Relaxed structures from a DFT study of Y substituting for Al at the (01-12) twin boundary in corundum Al2O3

They can include metastable forms and reference structures, such as a clean host or a free molecule. Learned potentials proposed many of the starting structures, and made any amorphous part.

A periodic cell (Al107O162Y), relaxed in r2SCAN:
270
Lattice="14.2785 0 0 -7.1392 12.3655 0 0 0 12.9954" pbc="T T T"
Al -0.004 2.838 0.213
Al 4.799 2.766 0.245
Al 9.48 2.773 0.245
Al 7.133 6.824 0.245
Al -2.38 6.862 0.24
Al 2.383 6.874 0.24
Al -4.681 10.947 0.213
Al 4.68 10.944 0.213
Al -0.008 10.993 0.24
O 3.094 0.114 1.093
O 7.856 0.109 1.08
O 12.291 0.11 1.052
O 5.682 1.366 1.082
O 10.351 1.433 1.103
O 1.087 1.663 1.052
O 7.842 2.641 1.083
O 12.63 2.623 1.093
O 3.203 2.682 1.103
O 10.251 4.238 1.082
O 0.737 4.286 1.074
O 5.503 4.251 1.083
O -1.457 5.496 1.079
O 3.304 5.505 1.08
O 8.067 5.472 1.083
O 10.253 6.75 1.08
O 0.731 6.776 1.076
O 5.479 6.759 1.082
O 7.859 8.248 1.103
O -1.639 8.342 1.076
O 3.105 8.356 1.079
O -3.798 9.581 1.074
O 0.902 9.611 1.076
O 5.689 9.627 1.093
O 8.034 10.59 1.052
O -1.653 10.877 1.079
O 3.055 10.861 1.074
Y 14.277 -0.001 1.599
Al 9.499 0.004 1.922
Al -2.378 4.125 1.929
Al 2.391 4.135 1.922
Al 7.137 4.121 1.936
Al -0.002 8.243 1.925
Al 4.753 8.244 1.929
Al 9.523 8.225 1.922
Al -2.38 12.36 1.929
Al 2.431 1.423 2.441
Al 7.13 1.375 2.411
Al 11.828 1.394 2.441
Al 0.003 5.502 2.408
Al 4.763 5.501 2.411
Al 9.52 5.488 2.411
Al 7.154 9.547 2.441
Al -2.378 9.609 2.408
Al 2.37 9.618 2.408
O -0.924 4.127 3.249
O 1.652 5.395 3.248
O -0.728 6.98 3.248
O -3.295 8.234 3.248
O 1.455 8.245 3.248
O -0.732 9.503 3.248
O 4.024 9.502 3.249
O -3.105 11.099 3.249
O 1.637 11.099 3.248
O 1.525 0.045 3.311
O 4.056 1.27 3.263
O 8.771 1.262 3.262
O 13.474 1.298 3.311
O 1.66 2.885 3.267
O 6.408 2.862 3.255
O 11.147 2.878 3.263
O 3.845 4.136 3.262
O 8.593 4.119 3.255
O -3.108 5.386 3.251
O 6.411 5.383 3.255
O 4.026 6.981 3.251
O 8.797 6.965 3.262
O 6.209 8.215 3.263
O -5.473 9.483 3.267
O 6.414 11.02 3.311
O -0.923 12.362 3.251
O 3.807 12.361 3.267
Al 9.502 2.748 4.102
Al -0.011 2.753 4.102
Al 4.765 2.76 4.102
Al -2.378 6.868 4.09
Al 2.377 6.873 4.09
Al 7.145 6.856 4.102
Al -4.751 10.996 4.102
Al -0.005 10.988 4.09
Al 4.757 10.98 4.102
Al 14.277 -0.001 4.541
Al 4.764 0.003 4.582
Al 2.378 4.127 4.577
Al 7.137 4.121 4.58
Al 11.89 4.125 4.582
Al -4.756 8.24 4.577
Al -0.002 8.243 4.573
Al 4.758 8.235 4.582
Al 2.373 12.362 4.577
O 0.72 1.49 5.423
O 5.492 1.488 5.423
O 10.244 1.486 5.421
O 3.302 2.749 5.421
O 8.057 2.75 5.422
O -1.468 2.765 5.439
O 0.726 4.016 5.419
O 5.49 4.011 5.422
O 10.241 4.013 5.423
O -1.652 5.609 5.416
O 3.107 5.609 5.419
O 7.865 5.603 5.422
O -3.837 6.868 5.419
O 0.919 6.871 5.414
O 5.68 6.864 5.423
O -1.65 8.131 5.414
O 3.105 8.131 5.416
O 7.867 8.129 5.421
O -4.027 9.726 5.419
O 0.726 9.726 5.414
O 5.476 9.712 5.439
O -6.211 10.995 5.423
O -1.458 10.99 5.416
O 3.295 10.987 5.419
O 5.486 12.244 5.423
O -4.012 12.252 5.439
O 0.725 12.252 5.419
Al 2.373 1.372 6.254
Al 7.139 1.373 6.259
Al 11.9 1.37 6.254
Al -0.001 5.497 6.253
Al 4.757 5.494 6.259
Al 9.517 5.496 6.259
Al -2.38 9.615 6.253
Al 2.376 9.616 6.253
Al 7.139 9.622 6.254
Al -0.005 2.748 6.742
Al 4.757 2.744 6.745
Al 9.52 2.748 6.745
Al -2.381 6.868 6.736
Al 2.379 6.87 6.736
Al 7.135 6.871 6.745
Al -4.759 10.993 6.742
Al -0.003 10.992 6.736
Al 4.759 10.988 6.742
O 1.649 0.111 7.591
O 6.407 0.11 7.582
O 11.17 0.109 7.584
O 3.835 1.373 7.59
O 8.593 1.373 7.58
O 13.354 1.373 7.591
O 1.647 2.635 7.584
O 6.408 2.636 7.585
O 11.169 2.635 7.59
O -0.73 4.234 7.585
O 4.03 4.234 7.58
O 8.789 4.232 7.585
O 1.457 5.499 7.576
O 6.216 5.496 7.585
O 10.976 5.494 7.582
O -0.731 6.758 7.578
O 4.029 6.759 7.582
O 8.789 6.756 7.58
O -3.108 8.351 7.576
O 1.649 8.354 7.578
O 6.409 8.355 7.59
O -0.923 9.617 7.578
O 3.834 9.617 7.585
O 8.596 9.619 7.584
O -3.109 10.878 7.585
O 1.645 10.879 7.576
O 6.409 10.879 7.591
Al 14.277 -0.001 8.42
Al -2.38 4.123 8.419
Al 2.377 4.123 8.412
Al 7.137 4.121 8.422
Al -4.759 8.242 8.412
Al -0.002 8.243 8.414
Al 4.756 8.244 8.419
Al -2.381 12.363 8.419
Al 2.376 12.363 8.412
Al 2.38 1.375 8.906
Al 7.134 1.375 8.904
Al 11.894 1.374 8.906
Al -0.001 5.499 8.897
Al 4.761 5.497 8.904
Al 9.518 5.492 8.904
Al -2.378 9.615 8.897
Al 2.374 9.615 8.897
Al 7.138 9.614 8.906
O 5.484 1.261 9.746
O 10.238 1.264 9.737
O 3.113 2.865 9.737
O 7.864 2.859 9.745
O 0.923 4.133 9.731
O 5.681 4.123 9.745
O 10.441 4.119 9.746
O -1.65 5.38 9.744
O 3.109 5.392 9.741
O 7.867 5.381 9.745
O -4.027 6.974 9.741
O 0.729 6.983 9.739
O 5.487 6.983 9.746
O -1.458 8.24 9.739
O 3.301 8.247 9.744
O 8.061 8.235 9.737
O -4.024 9.498 9.731
O 0.724 9.506 9.739
O -1.657 11.102 9.744
O 3.096 11.099 9.731
O 0.912 12.363 9.741
O 12.821 0.001 9.76
O 0.727 1.259 9.76
O -1.645 2.85 9.763
O 5.49 9.516 9.763
O 7.864 11.104 9.76
O -3.85 12.362 9.763
Al 9.513 2.746 10.585
Al 0.019 2.759 10.576
Al 4.758 2.751 10.585
Al -2.375 6.865 10.582
Al 2.378 6.876 10.582
Al 7.141 6.867 10.585
Al -4.761 10.967 10.576
Al -0.008 10.988 10.582
Al 4.737 11.002 10.576
Al 4.758 0.002 11.066
Al 9.492 0.001 11.053
Al 14.277 -0.001 11.07
Al 2.392 4.143 11.053
Al 7.137 4.121 11.068
Al 11.895 4.12 11.066
Al -0.002 8.243 11.058
Al 4.76 8.242 11.066
Al 9.529 8.22 11.053
O 4.039 1.491 11.907
O 8.775 1.488 11.902
O 6.22 2.748 11.912
O 1.467 2.781 11.865
O 10.965 2.753 11.907
O -0.728 4.023 11.909
O 4.038 4.02 11.902
O 8.785 4.013 11.912
O -3.105 5.603 11.909
O 1.654 5.619 11.903
O 6.407 5.602 11.912
O -0.92 6.872 11.903
O 3.837 6.875 11.909
O 8.599 6.856 11.902
O -3.102 8.121 11.903
O 1.645 8.133 11.903
O 6.409 8.12 11.907
O -5.467 9.702 11.865
O -0.73 9.724 11.903
O 4.016 9.724 11.909
O -3.293 10.982 11.909
O 1.443 10.989 11.903
O 3.994 12.246 11.865
O -0.736 12.251 11.909
O -0.725 1.458 11.983
O 6.235 11.009 11.983
O -5.516 12.261 11.983
Al 2.414 1.437 12.751
Al 7.135 1.366 12.754
Al 11.824 1.373 12.751
Al 0.009 5.528 12.752
Al 4.753 5.501 12.754
Al 9.525 5.497 12.754
Al -2.359 9.591 12.752
Al 2.344 9.61 12.752
Al 7.174 9.554 12.751

A periodic cell (Al159O240Y), relaxed in r2SCAN:
400
Lattice="9.519 5.1299 0 0 10.2597 0 0 0 34.7817" pbc="T T T"
O 0.493 3.765 0.644
O 5.253 3.765 0.644
O 4.253 6.33 0.644
O 9.012 6.33 0.644
O 0.493 8.895 0.644
O 5.253 8.895 0.645
O 4.253 11.46 0.644
O 9.012 11.46 0.644
Al 3.543 3.122 0.99
Al 1.202 5.686 0.99
Al 5.962 5.687 0.99
Al 3.543 8.251 0.99
Al 8.303 8.252 0.99
Al 1.202 10.816 0.99
Al 5.962 10.816 0.99
Al 8.303 13.382 0.99
O 2.124 2.014 1.743
O 2.621 4.579 1.743
O 7.381 4.579 1.744
O 2.124 7.144 1.743
O 6.884 7.144 1.744
O 2.621 9.709 1.744
O 7.38 9.709 1.744
O 6.884 12.274 1.744
Al 1.178 3.438 2.436
Al 5.937 3.438 2.436
Al 3.567 6.002 2.436
Al 8.327 6.003 2.436
Al 1.178 8.567 2.436
Al 5.937 8.568 2.436
Al 3.567 11.132 2.436
Al 8.327 11.133 2.436
O 4.293 2.655 2.776
O 0.452 5.22 2.775
O 5.212 5.22 2.776
O 4.293 7.785 2.776
O 9.052 7.785 2.776
O 0.452 10.35 2.776
O 5.212 10.35 2.776
O 9.052 12.915 2.775
O 1.911 3.519 4.136
O 2.834 6.083 4.136
O 7.592 6.085 4.137
O 1.911 8.648 4.136
O 6.67 8.65 4.137
O 2.833 11.214 4.136
O 7.592 11.215 4.137
O 6.67 13.78 4.137
Al 3.561 2.747 4.485
Al 1.183 5.313 4.484
Al 5.943 5.312 4.485
Al 3.561 7.875 4.484
Al 8.32 7.878 4.485
Al 1.183 10.442 4.485
Al 5.943 10.442 4.485
Al 8.32 13.008 4.485
O 0.261 1.629 5.191
O 4.483 4.192 5.193
O 0.261 6.759 5.19
O 5.021 6.757 5.193
O 4.483 9.322 5.192
O 9.242 9.324 5.19
O 5.021 11.888 5.192
O 9.242 14.453 5.191
Al 1.184 3.075 5.899
Al 3.561 5.637 5.901
Al 8.32 5.639 5.901
Al 1.184 8.203 5.901
Al 5.942 8.204 5.902
Al 3.561 10.768 5.899
Al 8.32 10.771 5.901
Al 5.942 13.335 5.903
O 2.835 2.306 6.258
O 1.909 4.872 6.259
O 6.67 4.87 6.262
O 2.834 7.43 6.259
O 7.592 7.436 6.26
O 1.909 10 6.258
O 6.671 10 6.261
O 7.592 12.567 6.261
O 0.449 3.161 7.6
O 5.212 3.16 7.609
O 4.293 5.719 7.608
O 9.047 5.722 7.603
O 0.451 8.286 7.601
O 5.213 8.286 7.607
O 4.296 10.849 7.601
O 9.048 10.857 7.602
Al 3.56 2.389 7.96
Al 1.179 4.959 7.958
Al 5.942 4.953 7.962
Al 3.564 7.509 7.958
Al 8.316 7.52 7.959
Al 1.179 10.082 7.957
Al 5.95 10.082 7.962
Al 8.322 12.65 7.961
O 2.639 8.951 8.649
O 2.103 1.27 8.655
O 2.639 3.837 8.661
O 2.107 6.395 8.673
O 6.858 6.4 8.669
O 7.401 8.966 8.67
O 6.865 11.532 8.675
O 7.396 14.094 8.674
Al 3.57 10.385 9.345
Al 1.173 2.719 9.355
Al 3.562 5.274 9.381
Al 8.322 5.282 9.374
Al 1.188 7.843 9.376
Al 5.939 7.847 9.381
Al 8.318 10.414 9.379
Al 5.942 12.977 9.381
O 0.447 4.523 9.726
O 4.293 7.068 9.74
O 9.044 7.082 9.726
O 0.452 9.637 9.728
O 5.223 9.64 9.737
O 4.294 12.203 9.728
O 9.055 12.207 9.735
O 5.207 4.5 9.758
O 1.89 2.831 11.041
O 2.85 10.421 11.007
O 2.844 5.352 11.097
O 7.586 5.377 11.067
O 1.911 7.911 11.082
O 6.666 7.934 11.086
O 7.599 10.501 11.09
O 6.679 13.06 11.088
Al 3.524 2 11.393
Al 1.19 4.594 11.42
Al 3.561 7.148 11.44
Al 8.299 7.158 11.425
Al 1.187 9.721 11.428
Al 8.351 12.288 11.439
Al 5.959 4.61 11.451
Al 5.949 9.726 11.451
O 0.225 0.908 12.123
O 9.25 13.74 12.149
O 4.462 3.426 12.228
O 0.289 6.03 12.161
O 5.021 6.03 12.171
O 4.494 8.582 12.151
O 9.237 8.613 12.153
O 5.013 11.173 12.183
Al 1.101 2.371 12.826
Al 3.551 9.994 12.837
Al 6.024 12.629 12.832
Al 3.566 4.931 12.885
Al 8.345 4.942 12.87
Al 1.188 7.492 12.882
Al 5.944 7.487 12.886
Al 8.33 10.067 12.884
O 2.656 1.455 12.954
O 6.704 4.194 13.196
O 2.841 6.706 13.228
O 7.601 6.734 13.222
O 1.905 9.257 13.212
O 6.676 9.286 13.225
O 7.645 11.852 13.209
O 1.945 4.098 13.273
O 0.467 2.466 14.602
O 4.288 4.955 14.612
O 9.069 5.049 14.59
O 0.459 7.606 14.594
O 5.22 7.552 14.599
O 4.29 10.066 14.556
O 9.051 10.173 14.593
O 5.55 12.753 14.589
Y 3.569 1.972 14.728
Al 6.013 4.264 14.941
Al 3.551 6.824 14.941
Al 8.334 6.817 14.936
Al 1.181 9.377 14.941
Al 5.939 9.369 14.935
Al 8.344 11.958 14.948
Al 1.146 4.286 14.993
O 2.117 5.729 15.641
O 6.904 5.689 15.646
O 7.382 8.242 15.64
O 2.625 8.254 15.643
O 2.071 10.785 15.698
O 6.898 10.801 15.655
O 7.475 13.404 15.698
O 2.461 3.276 15.867
Al 8.335 4.59 16.437
Al 5.967 7.14 16.402
Al 1.201 7.165 16.419
Al 3.547 9.741 16.373
Al 8.267 9.716 16.429
Al 6.025 12.273 16.444
Al 1.177 2.001 16.459
Al 3.541 4.659 16.492
O 5.252 9.05 16.739
O 5.261 3.933 16.751
O 0.413 3.972 16.792
O 4.251 6.486 16.751
O 9.004 6.49 16.764
O 0.501 9.044 16.768
O 4.316 11.624 16.811
O 9.02 11.631 16.757
O 1.884 1.378 18.085
O 2.879 3.972 18.126
O 1.878 6.508 18.068
O 6.631 6.495 18.059
O 2.887 9.069 18.061
O 7.608 9.056 18.076
O 6.663 11.626 18.08
O 7.641 14.201 18.083
Al 3.606 2.01 18.426
Al 1.147 4.583 18.421
Al 5.931 4.574 18.42
Al 8.334 7.145 18.425
Al 3.581 7.164 18.416
Al 1.18 9.703 18.416
Al 5.909 9.706 18.409
Al 8.363 12.278 18.416
O 0.237 3.118 19.175
O 5.014 3.119 19.175
O 4.51 5.694 19.169
O 9.271 5.685 19.167
O 0.252 8.25 19.175
O 5.003 8.25 19.166
O 4.516 10.812 19.191
O 9.264 10.816 19.174
Al 1.194 1.698 19.868
Al 3.555 4.271 19.876
Al 1.194 6.825 19.874
Al 5.944 6.823 19.864
Al 3.563 9.394 19.871
Al 8.311 9.392 19.868
Al 5.962 11.954 19.874
Al 8.323 14.523 19.869
O 2.839 2.478 20.213
O 6.676 5.046 20.206
O 1.909 5.053 20.22
O 2.837 7.612 20.206
O 7.59 7.604 20.204
O 1.918 10.172 20.206
O 6.676 10.173 20.213
O 7.601 12.741 20.21
O 0.457 1.611 21.568
O 4.295 4.179 21.57
O 0.455 6.744 21.573
O 5.215 6.742 21.568
O 4.295 9.304 21.57
O 9.051 9.304 21.568
O 5.22 11.873 21.572
O 9.055 14.439 21.569
Al 3.568 2.383 21.918
Al 1.181 4.949 21.922
Al 5.946 4.949 21.917
Al 3.566 7.514 21.918
Al 8.325 7.513 21.915
Al 1.186 10.079 21.916
Al 5.944 10.078 21.919
Al 8.326 12.644 21.919
O 2.106 3.502 22.626
O 2.644 6.068 22.627
O 7.404 6.066 22.624
O 2.107 8.632 22.624
O 6.865 8.63 22.624
O 2.645 11.195 22.624
O 7.405 11.197 22.627
O 6.867 13.762 22.625
Al 1.185 2.054 23.334
Al 3.566 4.62 23.335
Al 8.326 4.62 23.335
Al 1.184 7.185 23.335
Al 5.943 7.184 23.335
Al 3.566 9.749 23.335
Al 8.324 9.748 23.335
Al 5.945 12.315 23.335
O 0.458 0.258 23.693
O 4.293 2.823 23.693
O 0.456 5.386 23.694
O 5.217 5.388 23.693
O 4.293 7.952 23.694
O 9.052 7.952 23.692
O 5.216 10.517 23.694
O 9.053 13.083 23.694
O 1.914 1.967 25.037
O 2.836 4.532 25.037
O 7.595 4.532 25.037
O 1.913 7.097 25.038
O 6.674 7.097 25.037
O 2.835 9.661 25.037
O 7.595 9.661 25.037
O 6.674 12.227 25.037
Al 3.565 2.735 25.392
Al 1.185 5.3 25.393
Al 5.944 5.3 25.393
Al 3.564 7.864 25.393
Al 8.324 7.864 25.392
Al 1.185 10.43 25.393
Al 5.944 10.43 25.393
Al 8.324 12.995 25.393
O 0.263 3.854 26.101
O 5.022 3.854 26.101
O 4.486 6.419 26.101
O 9.246 6.419 26.101
O 0.263 8.984 26.102
O 5.022 8.984 26.102
O 4.486 11.549 26.101
O 9.245 11.549 26.101
Al 1.185 2.407 26.806
Al 3.564 4.972 26.806
Al 8.324 4.972 26.806
Al 1.185 7.537 26.807
Al 5.944 7.537 26.806
Al 3.564 10.102 26.806
Al 8.324 10.102 26.806
Al 5.944 12.667 26.806
O 2.835 3.176 27.165
O 1.914 5.74 27.165
O 6.674 5.74 27.165
O 2.835 8.305 27.165
O 7.594 8.305 27.165
O 1.914 10.87 27.165
O 6.674 10.87 27.165
O 7.594 13.435 27.165
O 0.457 2.32 28.508
O 4.292 4.885 28.509
O 9.051 4.885 28.509
O 0.456 7.45 28.509
O 5.216 7.45 28.509
O 4.292 10.015 28.509
O 9.051 10.015 28.509
O 5.216 12.58 28.509
Al 3.565 3.088 28.865
Al 1.183 5.653 28.865
Al 5.943 5.653 28.864
Al 3.565 8.218 28.865
Al 8.325 8.218 28.865
Al 1.183 10.783 28.865
Al 5.943 10.783 28.865
Al 8.324 13.348 28.865
O 2.643 1.642 29.578
O 2.105 4.206 29.578
O 6.865 4.207 29.578
O 2.643 6.771 29.578
O 7.402 6.771 29.578
O 2.105 9.336 29.578
O 6.865 9.336 29.578
O 7.402 11.901 29.578
Al 1.183 2.759 30.281
Al 3.564 5.324 30.281
Al 8.324 5.324 30.281
Al 1.183 7.889 30.281
Al 5.943 7.889 30.281
Al 3.564 10.453 30.281
Al 8.324 10.453 30.281
Al 5.943 13.018 30.281
O 0.455 0.966 30.632
O 4.293 3.53 30.632
O 0.455 6.095 30.631
O 5.214 6.095 30.632
O 4.293 8.66 30.632
O 9.053 8.66 30.632
O 5.214 11.225 30.632
O 9.052 13.79 30.632
O 1.913 2.662 31.993
O 2.833 5.227 31.993
O 7.593 5.228 31.993
O 1.913 7.792 31.993
O 6.673 7.793 31.993
O 2.833 10.357 31.993
O 7.593 10.357 31.993
O 6.673 12.922 31.993
Al 1.188 0.879 32.329
Al 3.559 3.444 32.329
Al 1.188 6.009 32.329
Al 5.947 6.009 32.329
Al 3.559 8.574 32.329
Al 8.318 8.574 32.329
Al 5.947 11.139 32.329
Al 8.318 13.704 32.329
O 0.242 4.585 33.025
O 5.002 4.585 33.025
O 4.505 7.15 33.025
O 9.264 7.15 33.025
O 0.242 9.715 33.025
O 5.002 9.715 33.025
O 4.505 12.28 33.025
O 9.264 12.28 33.025
Al 1.164 3.125 33.775
Al 3.582 5.69 33.775
Al 8.341 5.691 33.775
Al 1.164 8.255 33.775
Al 5.924 8.255 33.775
Al 3.582 10.82 33.775
Al 8.341 10.821 33.775
Al 5.924 13.385 33.775
O 1.873 1.203 34.123
O 2.873 3.768 34.123
O 1.873 6.333 34.123
O 6.633 6.333 34.124
O 2.873 8.898 34.123
O 7.632 8.898 34.124
O 6.633 11.463 34.124
O 7.633 14.028 34.124
